Relaxed surfaces of FeNi2 (P2/m)

Miller indices refer to the conventional cell with roughly a = 4.3 Å, b = 2.5 Å, c = 12.2 Å, beta = 90.0°. A slab's termination, or an adsorbate's site, needn't be the most stable one. Unless it was free, the lattice is the bulk crystal's, which may come from another functional.

A (001) slab (4 Fe and 8 Ni atoms, net moment 16.3 μB), relaxed in RPBE:
12
Lattice="2.5339 0 0 0 4.3995 0 0 0 24.4885" pbc="T T F"
Ni 0 0.769 7.103
Ni 1.267 2.961 7.106
Ni 1.267 0 9.128
Fe 0 2.189 9.113
Ni 1.267 1.489 11.199
Fe 0 3.692 11.216
Fe 0 0.708 13.272
Ni 1.267 2.91 13.289
Ni 1.267 0 15.361
Fe 0 2.21 15.376
Ni 1.267 1.438 17.383
Ni 0 3.63 17.385

A (001) slab with O added as an adsorbate (16 Fe, 32 Ni and 1 O atoms, net moment 65.2 μB), relaxed in RPBE with the first 24 atoms held:
49
Lattice="5.0678 4.3995 0 -5.0678 4.3995 0 0 0 24.4885" pbc="T T F"
Ni 0 0.769 5.853
Ni -1.267 2.961 5.856
Ni 1.267 2.961 5.856
Ni -2.534 5.169 5.853
Ni 0 5.169 5.853
Ni 2.534 5.169 5.853
Ni -1.267 7.36 5.856
Ni 1.267 7.36 5.856
Fe 0 2.189 7.863
Ni -3.801 4.399 7.878
Ni -1.267 4.399 7.878
Ni 1.267 4.399 7.878
Ni 3.801 4.399 7.878
Fe -2.534 6.589 7.863
Fe 0 6.589 7.863
Fe 2.534 6.589 7.863
Ni -1.267 1.489 9.949
Ni 1.267 1.489 9.949
Ni -1.267 5.889 9.949
Ni 1.267 5.889 9.949
Fe -2.534 3.692 9.966
Fe 0 3.692 9.966
Fe 2.534 3.692 9.966
Fe 0 8.091 9.966
Fe 0.001 0.708 12.021
Ni -1.265 2.909 12.037
Ni 1.267 2.906 12.042
Fe -2.535 5.107 12.021
Fe 0.001 5.104 12.022
Fe 2.533 5.104 12.022
Ni -1.269 7.309 12.037
Ni 1.267 7.312 12.032
Fe -2.533 2.212 14.107
Fe 0.001 2.203 14.126
Fe 2.533 2.203 14.126
Ni -3.801 4.414 14.113
Ni -1.258 4.386 14.112
Ni 1.267 4.394 14.106
Ni 3.792 4.386 14.112
Fe -0.001 6.611 14.107
Ni -1.315 1.419 16.109
Ni -2.536 3.64 16.111
Ni -1.219 5.818 16.109
Ni 1.267 5.896 16.111
Ni 0.002 8.04 16.111
Ni 1.267 1.421 16.215
Ni -0.028 3.639 16.225
Ni 2.562 3.639 16.225
O 1.267 2.901 17.337

A (001) slab with O added as an adsorbate (16 Fe, 32 Ni and 1 O atoms, net moment 65.4 μB), relaxed in RPBE with the first 24 atoms held:
49
Lattice="5.0678 4.3995 0 -5.0678 4.3995 0 0 0 24.4885" pbc="T T F"
Ni 0 0.769 5.853
Ni -1.267 2.961 5.856
Ni 1.267 2.961 5.856
Ni -2.534 5.169 5.853
Ni 0 5.169 5.853
Ni 2.534 5.169 5.853
Ni -1.267 7.36 5.856
Ni 1.267 7.36 5.856
Fe 0 2.189 7.863
Ni -3.801 4.399 7.878
Ni -1.267 4.399 7.878
Ni 1.267 4.399 7.878
Ni 3.801 4.399 7.878
Fe -2.534 6.589 7.863
Fe 0 6.589 7.863
Fe 2.534 6.589 7.863
Ni -1.267 1.489 9.949
Ni 1.267 1.489 9.949
Ni -1.267 5.889 9.949
Ni 1.267 5.889 9.949
Fe -2.534 3.692 9.966
Fe 0 3.692 9.966
Fe 2.534 3.692 9.966
Fe 0 8.091 9.966
Fe -0.002 0.709 12.019
Ni -1.267 2.911 12.041
Ni 1.267 2.91 12.041
Fe -2.532 5.109 12.019
Fe 0.001 5.11 12.022
Fe 2.533 5.11 12.022
Ni -1.267 7.311 12.041
Ni 1.267 7.308 12.032
Fe -2.536 2.223 14.12
Fe 0.009 2.195 14.133
Fe 2.525 2.195 14.133
Ni -3.801 4.404 14.067
Ni -1.277 4.39 14.114
Ni 1.267 4.399 14.102
Ni 3.811 4.39 14.114
Fe 0.002 6.622 14.12
Ni -1.309 1.475 16.108
Ni 0.012 3.638 16.117
Ni 2.522 3.638 16.117
Ni 1.267 5.8 16.106
Ni -1.225 5.874 16.108
Ni -2.482 3.643 16.222
Ni -0.052 8.042 16.222
Ni 1.267 1.503 16.262
O -3.801 4.364 17.303

A (001) slab with O added as an adsorbate (16 Fe, 32 Ni and 1 O atoms, net moment 65.4 μB), relaxed in RPBE with the first 24 atoms held:
49
Lattice="5.0678 4.3995 0 -5.0678 4.3995 0 0 0 24.4885" pbc="T T F"
Ni 0 0.769 5.853
Ni -1.267 2.961 5.856
Ni 1.267 2.961 5.856
Ni -2.534 5.169 5.853
Ni 0 5.169 5.853
Ni 2.534 5.169 5.853
Ni -1.267 7.36 5.856
Ni 1.267 7.36 5.856
Fe 0 2.189 7.863
Ni -3.801 4.399 7.878
Ni -1.267 4.399 7.878
Ni 1.267 4.399 7.878
Ni 3.801 4.399 7.878
Fe -2.534 6.589 7.863
Fe 0 6.589 7.863
Fe 2.534 6.589 7.863
Ni -1.267 1.489 9.949
Ni 1.267 1.489 9.949
Ni -1.267 5.889 9.949
Ni 1.267 5.889 9.949
Fe -2.534 3.692 9.966
Fe 0 3.692 9.966
Fe 2.534 3.692 9.966
Fe 0 8.091 9.966
Fe -0.001 0.711 12.022
Ni -1.265 2.909 12.037
Ni 1.266 2.911 12.04
Fe -2.534 5.103 12.015
Fe 0.001 5.11 12.022
Fe 2.534 5.106 12.023
Ni -1.266 7.31 12.04
Ni 1.265 7.309 12.037
Fe -0.008 2.198 14.133
Fe 2.534 2.2 14.106
Ni -3.797 4.385 14.104
Ni -1.271 4.385 14.104
Ni 1.259 4.407 14.114
Ni 3.809 4.407 14.114
Fe 0.008 6.597 14.133
Fe 2.534 6.593 14.102
Ni 1.266 1.424 16.111
Ni 0.037 3.636 16.114
Ni 2.534 3.564 16.112
Ni -1.266 5.824 16.111
Ni -0.037 8.036 16.114
Ni -1.249 1.394 16.229
Ni -2.534 3.658 16.2
Ni 1.249 5.794 16.229
O 2.534 6.594 17.325
